Relaxed structures: P-3m1 MgO2H2(0001) on R-3m Sb2Te2Se(0001)

7 cells of MgO2H2(0001) on 4 of Sb2Te2Se(0001), with [41-50] along [1-210]; the film is strained by +1.8% and +1.8% in the plane and −0.4% along its normal. The learned potential PET-MAD placed the film on the substrate, for up to three pairs of terminations. DFT then relaxed up to 6 Å on each side of the interface, with the rest of the substrate held and the rest of the film rigid, and the same atoms of each slab alone.

The interface (56 H, 28 Mg, 56 O, 24 Sb, 12 Se and 24 Te atoms), relaxed in r2SCAN+rVV10:
200
Lattice="8.3982 0 0 -4.1991 7.273 0 0 0 61.44" pbc="T T F"
Te -2.095 3.635 6.933
Te 2.104 3.635 6.933
Te -4.194 7.272 6.933
Te 0.005 7.272 6.933
Sb 2.103 1.214 8.656
Sb 6.302 1.214 8.656
Sb 0.004 4.85 8.656
Sb 4.203 4.85 8.656
Se 0.006 2.427 10.453
Se 4.205 2.427 10.453
Se -2.094 6.063 10.453
Se 2.105 6.063 10.453
Sb 0 0 12.246
Sb 4.199 0 12.246
Sb -2.1 3.636 12.246
Sb 2.099 3.636 12.246
Te 2.099 1.212 13.981
Te 6.299 1.212 13.981
Te 0 4.849 13.981
Te 4.199 4.849 13.981
Te 0 2.424 17.09
Te 4.199 2.424 17.09
Te -2.1 6.061 17.09
Te 2.099 6.061 17.09
Sb 0 0 18.824
Sb 4.199 0 18.824
Sb -2.099 3.636 18.824
Sb 2.099 3.636 18.824
Se 2.099 1.212 20.605
Se 6.299 1.212 20.605
Se 0 4.849 20.605
Se 4.199 4.849 20.605
Sb 0 2.424 22.387
Sb 4.199 2.424 22.387
Sb -2.1 6.061 22.387
Sb 2.099 6.061 22.387
Te 0 0 24.121
Te 4.199 0 24.121
Te -2.099 3.636 24.121
Te 2.099 3.636 24.121
Te 2.099 1.212 27.23
Te 6.299 1.212 27.23
Te 0 4.849 27.23
Te 4.199 4.849 27.23
Sb 0 2.424 28.965
Sb 4.199 2.424 28.965
Sb -2.1 6.061 28.965
Sb 2.099 6.061 28.965
Se 2.091 3.641 30.744
Se 4.192 0.003 30.756
Se 8.388 0.006 30.753
Se 6.288 3.641 30.756
Sb 2.107 1.21 32.525
Sb 0.019 4.838 32.529
Sb 4.204 4.838 32.532
Sb 6.31 1.206 32.553
Te -2.105 6.065 34.234
Te -0.006 2.428 34.28
Te 4.183 2.429 34.277
Te 2.084 6.065 34.28
H -0.48 0.85 36.794
H 2.475 1.899 36.791
H 5.549 2.989 36.799
H 0.111 4.048 36.796
H 3.162 5.006 36.8
H -2.296 6.073 36.843
H 0.684 7.115 36.791
O 2.506 1.914 37.748
O 0.707 7.114 37.748
O -0.483 0.874 37.751
O 5.521 2.967 37.756
O 0.113 4.009 37.753
O 3.126 5.03 37.756
O -2.288 6.074 37.799
Mg 1.312 0.533 38.786
Mg 4.313 1.573 38.758
Mg -1.083 2.613 38.765
Mg 1.915 3.651 38.762
Mg 4.916 4.689 38.794
Mg -0.485 5.732 38.788
Mg 2.515 6.766 38.762
O 3.118 0.196 39.811
O 6.113 1.226 39.791
O 0.713 2.269 39.798
O 3.712 3.298 39.8
O -1.68 4.338 39.817
O 1.319 5.383 39.798
O 4.305 6.423 39.816
H 3.125 0.202 40.772
H 6.107 1.226 40.752
H 0.7 2.281 40.759
H 3.706 3.275 40.761
H -1.676 4.331 40.779
H 1.339 5.386 40.76
H 4.294 6.429 40.778
H -0.49 0.883 41.379
H 2.496 1.913 41.379
H 5.512 2.96 41.379
H 0.117 4.013 41.379
H 3.127 5.024 41.379
H -2.288 6.076 41.379
H 0.713 7.111 41.379
O -0.487 0.881 42.341
O 2.512 1.92 42.341
O 5.512 2.959 42.341
O 0.113 3.998 42.341
O 3.112 5.037 42.341
O -2.287 6.076 42.341
O 0.713 7.115 42.341
Mg 1.313 0.534 43.366
Mg 4.312 1.573 43.366
Mg -1.087 2.612 43.366
Mg 1.913 3.651 43.366
Mg 4.912 4.69 43.366
Mg -0.487 5.729 43.366
Mg 2.513 6.768 43.366
O 3.112 0.186 44.392
O 6.111 1.225 44.392
O 0.713 2.264 44.392
O 3.712 3.303 44.392
O -1.687 4.342 44.392
O 1.312 5.381 44.392
O 4.312 6.42 44.392
H 3.113 0.186 45.358
H 6.112 1.226 45.358
H 0.713 2.264 45.358
H 3.713 3.304 45.358
H -1.686 4.343 45.358
H 1.313 5.381 45.358
H 4.313 6.42 45.358
H -0.486 0.881 45.931
H 2.513 1.92 45.931
H 5.512 2.959 45.931
H 0.113 3.998 45.931
H 3.113 5.037 45.931
H -2.286 6.076 45.931
H 0.713 7.115 45.931
O -0.487 0.881 46.897
O 2.512 1.92 46.897
O 5.512 2.959 46.897
O 0.113 3.998 46.897
O 3.112 5.037 46.897
O -2.287 6.076 46.897
O 0.713 7.115 46.897
Mg 1.313 0.534 47.922
Mg 4.312 1.573 47.922
Mg -1.087 2.612 47.922
Mg 1.913 3.651 47.922
Mg 4.912 4.69 47.922
Mg -0.487 5.729 47.922
Mg 2.513 6.768 47.922
O 3.112 0.186 48.949
O 6.111 1.225 48.949
O 0.713 2.264 48.949
O 3.712 3.303 48.949
O -1.687 4.342 48.949
O 1.312 5.381 48.949
O 4.312 6.42 48.949
H 3.113 0.186 49.914
H 6.112 1.226 49.914
H 0.713 2.264 49.914
H 3.713 3.304 49.914
H -1.686 4.343 49.914
H 1.313 5.381 49.914
H 4.313 6.42 49.914
H -0.484 0.881 50.537
H 2.515 1.92 50.537
H 5.515 2.959 50.537
H 0.116 3.998 50.537
H 3.115 5.037 50.537
H -2.284 6.076 50.537
H 0.716 7.115 50.537
O -0.482 0.885 51.496
O 2.517 1.924 51.496
O 5.517 2.963 51.496
O 0.118 4.002 51.496
O 3.117 5.041 51.496
O -2.282 6.08 51.496
O 0.718 7.119 51.496
Mg 1.315 0.537 52.53
Mg 4.315 1.576 52.53
Mg -1.084 2.615 52.53
Mg 1.915 3.654 52.53
Mg 4.915 4.693 52.53
Mg -0.484 5.732 52.53
Mg 2.515 6.771 52.53
O 3.115 0.19 53.54
O 6.114 1.229 53.54
O 0.716 2.268 53.54
O 3.715 3.307 53.54
O -1.684 4.346 53.54
O 1.315 5.385 53.54
O 4.315 6.424 53.54
H 3.126 0.192 54.496
H 6.125 1.231 54.496
H 0.726 2.27 54.496
H 3.725 3.309 54.496
H -1.673 4.348 54.496
H 1.326 5.387 54.496
H 4.325 6.426 54.496

The strained slab of P-3m1 MgO2H2(0001) alone (56 H, 28 Mg and 56 O atoms), relaxed in r2SCAN+rVV10:
140
Lattice="8.3982 0 0 -4.1991 7.273 0 0 0 30.72" pbc="T T F"
H -0.486 0.875 6.507
H 2.514 1.914 6.507
H 5.513 2.953 6.507
H 0.114 3.992 6.507
H 3.114 5.031 6.507
H -2.285 6.07 6.507
H 0.714 7.109 6.507
O -0.487 0.877 7.463
O 2.512 1.916 7.463
O 5.511 2.955 7.463
O 0.113 3.994 7.463
O 3.112 5.033 7.463
O -2.287 6.072 7.463
O 0.713 7.111 7.463
Mg 1.312 0.531 8.482
Mg 4.312 1.57 8.482
Mg -1.087 2.609 8.482
Mg 1.912 3.648 8.482
Mg 4.911 4.687 8.482
Mg -0.487 5.726 8.482
Mg 2.512 6.765 8.482
O 3.112 0.184 9.512
O 6.111 1.224 9.512
O 0.712 2.263 9.512
O 3.712 3.301 9.512
O -1.687 4.34 9.512
O 1.312 5.38 9.512
O 4.312 6.418 9.512
H 3.11 0.184 10.474
H 6.109 1.224 10.474
H 0.711 2.263 10.474
H 3.71 3.301 10.474
H -1.689 4.34 10.474
H 1.311 5.38 10.474
H 4.31 6.418 10.474
H -0.49 0.879 11.095
H 2.509 1.918 11.095
H 5.508 2.957 11.095
H 0.109 3.996 11.095
H 3.109 5.035 11.095
H -2.29 6.074 11.095
H 0.709 7.113 11.095
O -0.49 0.88 12.056
O 2.509 1.919 12.056
O 5.508 2.958 12.056
O 0.109 3.997 12.056
O 3.109 5.036 12.056
O -2.29 6.075 12.056
O 0.709 7.114 12.056
Mg 1.309 0.533 13.082
Mg 4.309 1.572 13.082
Mg -1.09 2.611 13.082
Mg 1.909 3.65 13.082
Mg 4.908 4.689 13.082
Mg -0.49 5.728 13.082
Mg 2.509 6.767 13.082
O 3.108 0.185 14.108
O 6.108 1.224 14.108
O 0.709 2.263 14.108
O 3.708 3.302 14.108
O -1.691 4.341 14.108
O 1.309 5.38 14.108
O 4.308 6.419 14.108
H 3.109 0.185 15.074
H 6.109 1.224 15.074
H 0.71 2.263 15.074
H 3.709 3.302 15.074
H -1.69 4.341 15.074
H 1.31 5.38 15.074
H 4.309 6.419 15.074
H -0.49 0.88 15.647
H 2.509 1.919 15.647
H 5.509 2.958 15.647
H 0.11 3.997 15.647
H 3.109 5.036 15.647
H -2.29 6.075 15.647
H 0.71 7.114 15.647
O -0.49 0.88 16.612
O 2.509 1.919 16.612
O 5.508 2.958 16.612
O 0.109 3.997 16.612
O 3.109 5.036 16.612
O -2.29 6.075 16.612
O 0.709 7.114 16.612
Mg 1.309 0.533 17.638
Mg 4.309 1.572 17.638
Mg -1.09 2.611 17.638
Mg 1.909 3.65 17.638
Mg 4.908 4.689 17.638
Mg -0.49 5.728 17.638
Mg 2.509 6.767 17.638
O 3.108 0.185 18.664
O 6.108 1.224 18.664
O 0.709 2.263 18.664
O 3.708 3.302 18.664
O -1.691 4.341 18.664
O 1.309 5.38 18.664
O 4.308 6.419 18.664
H 3.109 0.185 19.63
H 6.109 1.224 19.63
H 0.71 2.263 19.63
H 3.709 3.302 19.63
H -1.69 4.341 19.63
H 1.31 5.38 19.63
H 4.309 6.419 19.63
H -0.488 0.88 20.252
H 2.512 1.919 20.252
H 5.511 2.958 20.252
H 0.112 3.997 20.252
H 3.112 5.036 20.252
H -2.287 6.075 20.252
H 0.712 7.114 20.252
O -0.486 0.884 21.212
O 2.514 1.923 21.212
O 5.513 2.962 21.212
O 0.114 4.001 21.212
O 3.114 5.04 21.212
O -2.285 6.079 21.212
O 0.714 7.118 21.212
Mg 1.312 0.535 22.245
Mg 4.311 1.575 22.245
Mg -1.088 2.614 22.245
Mg 1.912 3.653 22.245
Mg 4.911 4.691 22.245
Mg -0.488 5.731 22.245
Mg 2.512 6.769 22.245
O 3.111 0.189 23.256
O 6.111 1.228 23.256
O 0.712 2.267 23.256
O 3.711 3.306 23.256
O -1.688 4.345 23.256
O 1.312 5.384 23.256
O 4.311 6.423 23.256
H 3.122 0.191 24.211
H 6.121 1.23 24.211
H 0.723 2.269 24.211
H 3.722 3.308 24.211
H -1.677 4.347 24.211
H 1.322 5.386 24.211
H 4.322 6.425 24.211
